Relaxed structures from a DFT study of an adlayer of Al(CH3) on Rh(211)

They can include metastable forms and reference structures, such as a clean host or a free molecule. Learned potentials proposed many of the starting structures, and made any amorphous part.

A slab (Al14C14H42Rh72), relaxed in rev-vdW-DF2 with the first 36 atoms held:
142
Lattice="10.4379 0 0 -2.0876 10.227 0 0 0 27.5" pbc="T T F"
Rh 9.394 0.852 6
Rh 7.307 2.557 6
Rh 5.219 4.261 6
Rh 3.131 5.966 6
Rh 1.044 7.67 6
Rh -1.044 9.375 6
Rh 3.479 0 6.778
Rh 1.392 1.704 6.778
Rh -0.696 3.409 6.778
Rh 7.654 5.114 6.778
Rh 5.567 6.818 6.778
Rh 3.479 8.523 6.778
Rh 5.915 0.852 7.556
Rh 3.827 2.557 7.556
Rh 1.74 4.261 7.556
Rh -0.348 5.966 7.556
Rh 8.002 7.67 7.556
Rh 5.915 9.375 7.556
Rh 0 0 8.334
Rh 8.35 1.704 8.334
Rh 6.263 3.409 8.334
Rh 4.175 5.114 8.334
Rh 2.088 6.818 8.334
Rh 0 8.523 8.334
Rh 2.436 0.852 9.112
Rh 0.348 2.557 9.112
Rh 8.698 4.261 9.112
Rh 6.611 5.966 9.112
Rh 4.523 7.67 9.112
Rh 2.436 9.375 9.112
Rh 6.959 0 9.89
Rh 4.871 1.704 9.89
Rh 2.783 3.409 9.89
Rh 0.696 5.114 9.89
Rh -1.392 6.818 9.89
Rh 6.959 8.523 9.89
Rh 9.395 0.853 10.607
Rh 7.289 2.551 10.594
Rh 5.211 4.246 10.613
Rh 3.12 5.951 10.61
Rh 1.03 7.659 10.613
Rh -1.046 9.356 10.594
Rh 3.463 0.001 11.444
Rh 1.405 1.709 11.442
Rh -0.694 3.423 11.442
Rh 7.658 5.098 11.444
Rh 5.559 6.809 11.426
Rh 3.472 8.513 11.426
Rh 5.914 0.864 12.208
Rh 8.015 7.672 12.208
Rh 5.91 9.369 12.213
Rh 3.815 2.553 12.259
Rh 1.728 4.247 12.268
Rh -0.349 5.953 12.26
Rh 0.035 0.001 12.901
Rh 8.345 1.739 12.901
Rh 6.263 3.43 12.981
Rh 4.179 5.092 12.953
Rh 2.066 6.818 12.953
Rh 0.021 8.527 12.981
Rh 6.619 5.982 13.698
Rh 2.45 9.386 13.698
Rh 0.323 2.526 13.772
Rh 2.401 0.817 13.945
Rh 8.671 4.22 13.944
Rh 4.463 7.596 13.856
Rh 6.945 0.014 14.563
Rh 4.891 1.665 14.596
Rh 9.004 6.829 14.596
Rh 6.975 8.511 14.564
Al 9.293 0.727 14.905
Al 3.027 5.837 14.966
Al 7.27 2.495 15.091
Rh 2.757 3.372 15.11
Al 5.085 4.132 15.097
Rh 0.665 5.08 15.109
Al 0.944 7.512 15.097
Al -1.097 9.325 15.091
Al 0.575 2.834 16.147
Al 5.104 8.383 16.099
Al 3.234 1.372 16.339
Al 9.048 5.147 16.338
H 5.935 6.178 16.429
H 2.778 8.756 16.432
H 7.014 4.822 16.457
H 1.232 9.54 16.456
C 5.968 5.095 16.597
C 1.71 8.57 16.598
Al 6.046 0.856 16.72
Al 7.981 7.799 16.721
H 1.446 0.094 16.983
H 8.147 3.147 16.988
C 7.308 2.476 17.203
H 4.16 5.882 17.23
H 2.84 6.956 17.233
C -1.126 9.363 17.202
H 9.522 1.014 17.358
Al 3.13 3.946 17.636
H 5.722 4.876 17.64
Al 1.153 5.559 17.635
H 1.542 8.287 17.641
C -0.246 1.831 17.675
C 3.181 6.025 17.7
H 6.595 3.082 17.765
H -0.389 8.794 17.77
H 7.777 1.772 17.894
H -1.913 9.682 17.889
C 4.949 8.193 18.055
C 3.042 0.97 18.325
H 0.508 1.381 18.316
H 9.6 2.483 18.313
C 8.692 4.88 18.325
H 5.305 7.227 18.414
H 3.932 8.347 18.414
H 7.622 5.009 18.509
H 5.578 8.963 18.505
H 1.294 10.174 18.509
C 5.919 0.565 18.711
H 2.032 1.028 18.737
H 8.951 3.903 18.739
H 3.393 6.284 18.744
C 7.721 7.618 18.712
H 3.673 1.62 18.931
H 9.204 5.629 18.929
C 1.452 3.907 19.019
H 6.94 0.381 19.076
H 5.389 3.329 19.058
H 7.069 6.832 19.099
H 0.097 7.648 19.055
H 7.335 8.582 19.075
H 3.192 9.995 19.097
H 5.599 1.504 19.172
H 1.696 2.848 19.161
C 4.413 3.805 19.194
H 0.365 3.936 19.161
C 0.759 6.788 19.192
H 8.705 7.495 19.174
H 4.618 4.827 19.555
H 1.719 7.193 19.553
H 1.896 4.453 19.866
H 3.922 3.277 20.026
H 0.338 6.202 20.025

A slab (Al14C14H42Rh72), relaxed in rev-vdW-DF2 with the first 36 atoms held:
142
Lattice="10.4379 0 0 -2.0876 10.227 0 0 0 27.5" pbc="T T F"
Rh 9.394 0.852 6
Rh 7.307 2.557 6
Rh 5.219 4.261 6
Rh 3.131 5.966 6
Rh 1.044 7.67 6
Rh -1.044 9.375 6
Rh 3.479 0 6.778
Rh 1.392 1.704 6.778
Rh -0.696 3.409 6.778
Rh 7.654 5.114 6.778
Rh 5.567 6.818 6.778
Rh 3.479 8.523 6.778
Rh 5.915 0.852 7.556
Rh 3.827 2.557 7.556
Rh 1.74 4.261 7.556
Rh -0.348 5.966 7.556
Rh 8.002 7.67 7.556
Rh 5.915 9.375 7.556
Rh 0 0 8.334
Rh 8.35 1.704 8.334
Rh 6.263 3.409 8.334
Rh 4.175 5.114 8.334
Rh 2.088 6.818 8.334
Rh 0 8.523 8.334
Rh 2.436 0.852 9.112
Rh 0.348 2.557 9.112
Rh 8.698 4.261 9.112
Rh 6.611 5.966 9.112
Rh 4.523 7.67 9.112
Rh 2.436 9.375 9.112
Rh 6.959 0 9.89
Rh 4.871 1.704 9.89
Rh 2.783 3.409 9.89
Rh 0.696 5.114 9.89
Rh -1.392 6.818 9.89
Rh 6.959 8.523 9.89
Rh 9.389 0.846 10.629
Rh 7.302 2.544 10.606
Rh 5.216 4.24 10.605
Rh 3.118 5.944 10.594
Rh 1.023 7.664 10.602
Rh -1.061 9.367 10.602
Rh 3.469 0.003 11.428
Rh 7.657 5.104 11.432
Rh 5.562 6.809 11.424
Rh 3.473 8.516 11.419
Rh 1.394 1.702 11.454
Rh -0.696 3.411 11.455
Rh 5.924 0.864 12.21
Rh 1.74 4.257 12.239
Rh 8.01 7.678 12.221
Rh 5.911 9.369 12.215
Rh 3.811 2.538 12.26
Rh -0.364 5.947 12.265
Rh 4.178 5.093 12.915
Rh 2.075 6.808 12.898
Rh -0.017 8.551 12.935
Rh 0.007 0.036 12.99
Rh 8.38 1.719 12.989
Rh 6.282 3.404 12.958
Rh 0.411 2.638 13.749
Rh 6.631 5.956 13.698
Rh 2.422 9.388 13.689
Rh 4.444 7.574 13.852
Rh 2.36 0.807 13.985
Rh 8.671 4.186 13.963
Rh 4.868 1.651 14.614
Rh 9.013 6.828 14.649
Rh 6.928 8.466 14.561
Rh 4.817 10.183 14.55
Al 3.023 5.831 14.932
Al 0.976 7.585 14.921
Al 5.107 4.133 14.983
Al 9.223 0.65 15.087
Al 7.22 2.442 15.117
Rh 2.773 3.375 15.129
Al -1.139 9.279 15.126
Rh 0.667 5.133 15.168
H 6.227 5.748 15.94
H 2.2 8.978 15.94
Al 5.033 8.296 16.103
Al 3.148 1.3 16.311
Al 8.931 5.02 16.279
H 0.645 1.516 16.414
H 9.679 2.672 16.394
Al 5.96 0.743 16.699
C 10.015 1.655 16.651
C 5.807 5.05 16.704
Al 7.893 7.711 16.726
C 1.639 8.425 16.734
Al 1.111 3.488 16.913
H 7.937 3.028 17.064
H -0.774 10.149 17.071
H 6.643 4.567 17.203
H 0.969 9.144 17.202
C 7.233 2.229 17.317
Al 0.869 6.534 17.273
Al 4.035 4.081 17.424
H 5.376 5.767 17.415
H 3.027 6.459 17.375
C -1.397 9.295 17.352
H 2.437 8.228 17.458
H 9.784 1.393 17.685
H 7.844 1.552 17.929
H 8.221 9.757 17.918
H 6.513 2.728 17.972
C 3.015 5.645 18.114
C 4.85 8.053 18.065
H -0.769 8.751 18.061
C 8.759 4.565 18.246
C 2.739 1.001 18.269
H 2.024 5.229 18.335
H 1.69 1.154 18.533
H 9.147 3.577 18.504
H 5.22 7.108 18.463
H 3.852 8.194 18.478
H 5.476 8.835 18.513
C 5.598 0.339 18.634
H 3.026 0.025 18.672
H 7.749 4.625 18.664
C 7.597 7.261 18.665
H 3.316 1.749 18.822
H -1.076 5.293 18.796
C 1.044 3.4 18.935
H 6.923 6.445 18.938
H 2.869 9.727 18.912
H 6.572 0.202 19.127
H 5.153 1.232 19.072
H 3.369 6.058 19.069
H 8.569 7.032 19.108
C 0.601 7.07 19.195
H 7.241 8.177 19.159
H 0.413 2.56 19.262
C 4.79 3.67 19.253
H 2.032 3.248 19.383
H 0.621 4.297 19.398
H 5.512 2.894 19.52
H 5.273 4.637 19.492
H 1.562 7.545 19.458
H -0.181 7.792 19.455
H 0.486 6.216 19.879
H 3.95 3.579 19.96

A slab (Rh72), relaxed in rev-vdW-DF2 with the first 36 atoms held:
72
Lattice="10.4379 0 0 -2.0876 10.227 0 0 0 27.5" pbc="T T F"
Rh 9.394 0.852 6
Rh 7.307 2.557 6
Rh 5.219 4.261 6
Rh 3.131 5.966 6
Rh 1.044 7.67 6
Rh -1.044 9.375 6
Rh 3.479 0 6.778
Rh 1.392 1.704 6.778
Rh -0.696 3.409 6.778
Rh 7.654 5.114 6.778
Rh 5.567 6.818 6.778
Rh 3.479 8.523 6.778
Rh 5.915 0.852 7.556
Rh 3.827 2.557 7.556
Rh 1.74 4.261 7.556
Rh -0.348 5.966 7.556
Rh 8.002 7.67 7.556
Rh 5.915 9.375 7.556
Rh 0 0 8.334
Rh 8.35 1.704 8.334
Rh 6.263 3.409 8.334
Rh 4.175 5.114 8.334
Rh 2.088 6.818 8.334
Rh 0 8.523 8.334
Rh 2.436 0.852 9.112
Rh 0.348 2.557 9.112
Rh 8.698 4.261 9.112
Rh 6.611 5.966 9.112
Rh 4.523 7.67 9.112
Rh 2.436 9.375 9.112
Rh 6.959 0 9.89
Rh 4.871 1.704 9.89
Rh 2.783 3.409 9.89
Rh 0.696 5.114 9.89
Rh -1.392 6.818 9.89
Rh 6.959 8.523 9.89
Rh 9.383 0.839 10.656
Rh 7.295 2.543 10.656
Rh 5.208 4.248 10.656
Rh 3.12 5.952 10.656
Rh 1.033 7.657 10.656
Rh -1.055 9.361 10.656
Rh 1.372 1.681 11.393
Rh 9.723 3.384 11.393
Rh 7.635 5.089 11.393
Rh 5.547 6.794 11.393
Rh 3.46 8.498 11.393
Rh 1.372 10.203 11.393
Rh 5.912 0.849 12.175
Rh 3.825 2.554 12.175
Rh 1.737 4.258 12.175
Rh -0.35 5.963 12.175
Rh 8 7.667 12.175
Rh 5.912 9.372 12.176
Rh 8.348 1.702 13.039
Rh 6.261 3.406 13.04
Rh 4.173 5.111 13.04
Rh 2.085 6.816 13.04
Rh -0.003 8.52 13.04
Rh 8.348 10.225 13.039
Rh 2.426 0.841 13.692
Rh 0.339 2.545 13.693
Rh 8.689 4.25 13.692
Rh 6.602 5.955 13.692
Rh 4.514 7.659 13.691
Rh 2.427 9.364 13.692
Rh 4.834 1.659 14.412
Rh 2.746 3.364 14.412
Rh 0.659 5.068 14.412
Rh 9.009 6.772 14.412
Rh 6.922 8.477 14.413
Rh 4.834 10.182 14.412
